Relaxed surfaces of NiAl3 (Cmcm)

Miller indices refer to the conventional cell with roughly a = 3.5 Å, b = 9.2 Å, c = 7.4 Å. A slab's termination, or an adsorbate's site, needn't be the most stable one. Unless it was free, the lattice is the bulk crystal's, which may come from another functional.

A (010) slab (18 Al and 6 Ni atoms), relaxed in r2SCAN:
24
Lattice="3.6371 0 0 0 7.4175 0 0 0 25.7829" pbc="T T F"
Al 0 1.854 7.125
Al 1.819 4.145 7.701
Al 1.819 6.981 7.701
Ni 0 5.563 8.516
Ni 1.819 1.854 8.801
Al 0 0.396 9.501
Al 0 3.313 9.501
Al 1.819 5.563 10.26
Al 1.819 1.854 11.263
Al 0 4.116 12.007
Al 0 7.01 12.007
Ni 1.819 5.563 12.735
Ni 0 1.854 13.048
Al 1.819 0.408 13.776
Al 1.819 3.301 13.776
Al 0 5.563 14.52
Al 0 1.854 15.523
Al 1.819 4.104 16.282
Al 1.819 7.022 16.282
Ni 0 5.563 16.982
Ni 1.819 1.854 17.267
Al 0 0.436 18.081
Al 0 3.273 18.081
Al 1.819 5.563 18.658
